Relaxed point defects in Hf5Sn3 (P63/mcm)

Each is one defect in a periodic cell, named by the atoms that it adds and removes. Nearby atoms may have rearranged, and its site needn't be the most stable one. Unless it was free, the lattice is the bulk crystal's, which may come from another functional.

One interstitial O atom (Hf10OSn6), relaxed in r2SCAN with the lattice free:
17
Lattice="-0.0002 -0.0003 -5.6698 -8.3708 -0.0001 0.0001 -4.1854 7.2494 -0.0001" pbc="T T T"
Sn -3.289 0.058 -4.35
Sn -6.673 2.937 -4.35
Sn -10.858 4.428 -4.351
Hf -6.361 0.058 -4.319
Hf -9.322 1.768 -4.319
Hf -5.137 5.597 -4.319
O -8.335 0.058 -2.916
Hf -4.15 2.474 -2.916
Hf -8.335 4.891 -2.916
Sn -5.01 0.058 -1.481
Hf -1.939 0.058 -1.513
Hf -7.348 1.768 -1.512
Sn -9.997 2.937 -1.481
Sn -5.812 4.428 -1.481
Hf -11.533 5.597 -1.513
Hf -4.15 2.475 -0.081
Hf -8.335 4.891 -0.081
